Relaxed structures: Fm-3m Li2O(111) on C2/m NiPS3(001)

6 cells of Li2O(111) on 1 of NiPS3(001), with [1-21] along [100]; the film is strained by +3.8% and +3.7% in the plane and −1.5% along its normal. The learned potential PET-MAD placed the film on the substrate, for up to three pairs of terminations. DFT then relaxed up to 6 Å on each side of the interface, with the rest of the substrate held and the rest of the film rigid, and the same atoms of each slab alone.

The interface (84 Li, 16 Ni, 42 O, 16 P and 48 S atoms), relaxed in r2SCAN+rVV10:
206
Lattice="5.8008 0 0 0 10.0412 0 0 0 56" pbc="T T F"
S 2.509 0.794 7.33
S 5.338 2.51 7.322
S 2.509 4.227 7.33
S 5.409 5.814 7.33
S 2.437 7.531 7.322
S 5.409 9.248 7.33
P 1.52 2.51 7.773
P 4.42 7.531 7.773
Ni 4.413 0.839 8.852
Ni 4.413 4.181 8.852
Ni 1.512 5.86 8.852
Ni 1.512 9.202 8.852
P 1.505 2.51 9.932
P 4.405 7.531 9.932
S 0.516 0.794 10.374
S 3.488 2.51 10.382
S 0.516 4.227 10.374
S 3.416 5.814 10.374
S 0.587 7.531 10.382
S 3.416 9.248 10.374
S 4.422 0.794 13.66
S 1.45 2.51 13.652
S 4.422 4.227 13.66
S 1.521 5.814 13.66
S 4.35 7.531 13.652
S 1.521 9.248 13.66
P 3.433 2.51 14.102
P 0.532 7.531 14.102
Ni 0.525 0.839 15.182
Ni 0.525 4.181 15.182
Ni 3.425 5.86 15.182
Ni 3.425 9.202 15.182
P 3.418 2.51 16.261
P 0.517 7.531 16.261
S 2.429 0.794 16.704
S 5.401 2.51 16.712
S 2.429 4.227 16.704
S 5.329 5.814 16.704
S 2.5 7.531 16.712
S 5.329 9.248 16.704
S 0.534 0.794 19.989
S 3.363 2.51 19.981
S 0.534 4.227 19.989
S 3.434 5.814 19.989
S 0.462 7.531 19.981
S 3.434 9.248 19.989
P 5.345 2.51 20.432
P 2.445 7.531 20.432
Ni 2.438 0.839 21.511
Ni 2.438 4.181 21.511
Ni 5.338 5.86 21.511
Ni 5.338 9.202 21.511
P 5.331 2.51 22.591
P 2.43 7.531 22.591
S 4.342 0.794 23.033
S 1.513 2.51 23.041
S 4.342 4.227 23.033
S 1.441 5.814 23.033
S 4.413 7.531 23.041
S 1.441 9.248 23.033
S 2.448 0.79 26.308
S 5.271 2.51 26.301
S 2.449 4.23 26.309
S 5.35 5.811 26.309
S 2.371 7.531 26.302
S 5.349 9.252 26.309
P 1.457 2.51 26.749
P 4.358 7.531 26.75
Ni 4.35 0.84 27.829
Ni 4.351 4.181 27.829
Ni 1.451 5.86 27.829
Ni 1.45 9.201 27.829
P 1.447 2.511 28.914
P 4.349 7.53 28.915
S 0.451 0.787 29.348
S 0.452 4.235 29.348
S 3.353 5.807 29.349
S 3.352 9.253 29.348
S 3.436 2.511 29.354
S 0.537 7.53 29.355
Li 0.486 0.823 31.973
Li 3.405 2.51 31.974
Li 0.485 4.197 31.972
Li 3.384 5.845 31.974
Li 0.507 7.532 31.974
Li 3.384 9.217 31.973
O 2.424 0.84 32.588
O 5.33 2.51 32.587
O 2.423 4.181 32.588
O 5.324 5.861 32.588
O 2.43 7.531 32.588
O 5.325 9.201 32.588
Li 4.361 0.837 33.226
Li 1.458 2.511 33.217
Li 4.36 4.184 33.227
Li 1.458 5.857 33.228
Li 4.361 7.532 33.216
Li 1.459 9.205 33.229
Li 2.426 0.841 34.53
Li 5.33 2.51 34.53
Li 2.425 4.181 34.53
Li 5.324 5.862 34.53
Li 2.432 7.531 34.53
Li 5.324 9.202 34.531
O 4.361 0.838 35.175
O 1.46 2.511 35.175
O 4.36 4.184 35.175
O 1.46 5.858 35.175
O 4.36 7.532 35.175
O 1.46 9.205 35.175
Li 0.494 0.837 35.814
Li 3.394 2.511 35.814
Li 0.493 4.185 35.814
Li 3.393 5.857 35.814
Li 0.495 7.532 35.813
Li 3.393 9.206 35.814
Li 4.361 0.838 37.114
Li 1.461 2.511 37.114
Li 4.361 4.185 37.114
Li 1.461 5.858 37.114
Li 4.361 7.532 37.114
Li 1.461 9.205 37.114
O 0.494 0.838 37.762
O 3.394 2.511 37.762
O 0.494 4.185 37.762
O 3.394 5.858 37.762
O 0.494 7.532 37.762
O 3.394 9.205 37.762
Li 2.428 0.838 38.411
Li 5.328 2.511 38.411
Li 2.428 4.185 38.411
Li 5.328 5.858 38.411
Li 2.428 7.532 38.411
Li 5.328 9.205 38.411
Li 0.494 0.838 39.709
Li 3.394 2.511 39.709
Li 0.494 4.185 39.709
Li 3.394 5.858 39.709
Li 0.494 7.532 39.709
Li 3.394 9.205 39.709
O 2.428 0.838 40.357
O 5.328 2.511 40.357
O 2.428 4.185 40.357
O 5.328 5.858 40.357
O 2.428 7.532 40.357
O 5.328 9.205 40.357
Li 4.361 0.838 41.006
Li 1.461 2.511 41.006
Li 4.361 4.185 41.006
Li 1.461 5.858 41.006
Li 4.361 7.532 41.006
Li 1.461 9.205 41.006
Li 2.428 0.838 42.303
Li 5.328 2.511 42.303
Li 2.428 4.185 42.303
Li 5.328 5.858 42.303
Li 2.428 7.532 42.303
Li 5.328 9.205 42.303
O 4.361 0.838 42.952
O 1.461 2.511 42.952
O 4.361 4.185 42.952
O 1.461 5.858 42.952
O 4.361 7.532 42.952
O 1.461 9.205 42.952
Li 0.494 0.838 43.601
Li 3.394 2.511 43.601
Li 0.494 4.185 43.601
Li 3.394 5.858 43.601
Li 0.494 7.532 43.601
Li 3.394 9.205 43.601
Li 4.362 0.837 44.887
Li 1.462 2.51 44.887
Li 4.362 4.184 44.887
Li 1.462 5.857 44.887
Li 4.362 7.531 44.887
Li 1.462 9.204 44.887
O 0.498 0.838 45.526
O 3.399 2.511 45.526
O 0.498 4.185 45.526
O 3.399 5.858 45.526
O 0.498 7.532 45.526
O 3.399 9.206 45.526
Li 2.426 0.836 46.167
Li 5.326 2.509 46.167
Li 2.426 4.183 46.167
Li 5.326 5.856 46.167
Li 2.426 7.53 46.167
Li 5.326 9.204 46.167
Li 0.497 0.84 47.458
Li 3.397 2.514 47.458
Li 0.497 4.187 47.458
Li 3.397 5.861 47.458
Li 0.497 7.534 47.458
Li 3.397 9.208 47.458
O 2.428 0.836 48.104
O 5.328 2.51 48.104
O 2.428 4.183 48.104
O 5.328 5.857 48.104
O 2.428 7.53 48.104
O 5.328 9.204 48.104
Li 4.359 0.837 48.704
Li 1.459 2.51 48.704
Li 4.359 4.184 48.704
Li 1.459 5.858 48.704
Li 4.359 7.531 48.704
Li 1.459 9.205 48.704

The strained slab of Fm-3m Li2O(111) alone (84 Li and 42 O atoms), relaxed in r2SCAN+rVV10:
126
Lattice="5.8008 0 0 0 10.0412 0 0 0 30.24" pbc="T T F"
Li 0.495 0.838 6.752
Li 3.396 2.511 6.752
Li 0.495 4.185 6.752
Li 3.396 5.858 6.752
Li 0.495 7.532 6.752
Li 3.396 9.205 6.752
O 2.429 0.838 7.348
O 5.329 2.511 7.348
O 2.429 4.185 7.348
O 5.329 5.859 7.348
O 2.429 7.532 7.348
O 5.329 9.206 7.348
Li 4.362 0.838 7.999
Li 1.462 2.512 7.999
Li 4.362 4.185 7.999
Li 1.462 5.859 7.999
Li 4.362 7.532 7.999
Li 1.462 9.206 7.999
Li 2.429 0.838 9.297
Li 5.329 2.512 9.297
Li 2.429 4.186 9.297
Li 5.329 5.859 9.297
Li 2.429 7.533 9.297
Li 5.329 9.206 9.297
O 4.362 0.839 9.94
O 1.462 2.512 9.94
O 4.362 4.186 9.94
O 1.462 5.859 9.94
O 4.362 7.533 9.94
O 1.462 9.206 9.94
Li 0.495 0.839 10.584
Li 3.395 2.512 10.584
Li 0.495 4.186 10.584
Li 3.395 5.86 10.584
Li 0.495 7.533 10.584
Li 3.395 9.207 10.584
Li 4.362 0.84 11.876
Li 1.462 2.513 11.876
Li 4.362 4.187 11.876
Li 1.462 5.86 11.876
Li 4.362 7.534 11.876
Li 1.462 9.207 11.876
O 0.495 0.84 12.525
O 3.396 2.513 12.525
O 0.495 4.187 12.525
O 3.396 5.86 12.525
O 0.495 7.534 12.525
O 3.396 9.207 12.525
Li 2.429 0.84 13.174
Li 5.329 2.513 13.174
Li 2.429 4.187 13.174
Li 5.329 5.86 13.174
Li 2.429 7.534 13.174
Li 5.329 9.207 13.174
Li 0.495 0.84 14.471
Li 3.396 2.513 14.471
Li 0.495 4.187 14.471
Li 3.396 5.86 14.471
Li 0.495 7.534 14.471
Li 3.396 9.207 14.471
O 2.429 0.84 15.12
O 5.329 2.513 15.12
O 2.429 4.187 15.12
O 5.329 5.86 15.12
O 2.429 7.534 15.12
O 5.329 9.207 15.12
Li 4.362 0.84 15.768
Li 1.462 2.513 15.768
Li 4.362 4.187 15.768
Li 1.462 5.86 15.768
Li 4.362 7.534 15.768
Li 1.462 9.207 15.768
Li 2.429 0.84 17.066
Li 5.329 2.513 17.066
Li 2.429 4.187 17.066
Li 5.329 5.86 17.066
Li 2.429 7.534 17.066
Li 5.329 9.207 17.066
O 4.362 0.84 17.715
O 1.462 2.513 17.715
O 4.362 4.187 17.715
O 1.462 5.86 17.715
O 4.362 7.534 17.715
O 1.462 9.207 17.715
Li 0.495 0.84 18.363
Li 3.396 2.513 18.363
Li 0.495 4.187 18.363
Li 3.396 5.86 18.363
Li 0.495 7.534 18.363
Li 3.396 9.207 18.363
Li 4.364 0.839 19.65
Li 1.463 2.512 19.65
Li 4.364 4.186 19.65
Li 1.463 5.859 19.65
Li 4.364 7.533 19.65
Li 1.463 9.206 19.65
O 0.5 0.84 20.289
O 3.4 2.513 20.289
O 0.5 4.187 20.289
O 3.4 5.86 20.289
O 0.5 7.534 20.289
O 3.4 9.207 20.289
Li 2.427 0.838 20.93
Li 5.328 2.511 20.93
Li 2.427 4.185 20.93
Li 5.328 5.859 20.93
Li 2.427 7.532 20.93
Li 5.328 9.206 20.93
Li 0.498 0.842 22.221
Li 3.398 2.515 22.221
Li 0.498 4.189 22.221
Li 3.398 5.863 22.221
Li 0.498 7.536 22.221
Li 3.398 9.21 22.221
O 2.429 0.838 22.866
O 5.329 2.511 22.866
O 2.429 4.185 22.866
O 5.329 5.859 22.866
O 2.429 7.532 22.866
O 5.329 9.206 22.866
Li 4.361 0.839 23.466
Li 1.46 2.513 23.466
Li 4.361 4.186 23.466
Li 1.46 5.86 23.466
Li 4.361 7.533 23.466
Li 1.46 9.207 23.466
